Relaxed crystal structures

Ca3Sc2Si3O12 (Ia-3d), relaxed in r2SCAN+rVV10:
{"group": "Ia-3d", "cell": {"a": 12.206}, "sites": [["Ca", "24c", 0.125, 0, 0.25], ["Sc", "16a", 0, 0, 0], ["Si", "24d", 0.375, 0, 0.25], ["O", "96h", 0.0401, 0.051, 0.6585]]}

Ca3Al2Si3O12 (Ia-3d), relaxed in HSE06+D3:
{"group": "Ia-3d", "cell": {"a": 11.751}, "sites": [["Ca", "24c", 0.125, 0, 0.25], ["Al", "16a", 0, 0, 0], ["Si", "24d", 0.375, 0, 0.25], ["O", "96h", 0.0381, 0.0458, 0.6511]]}
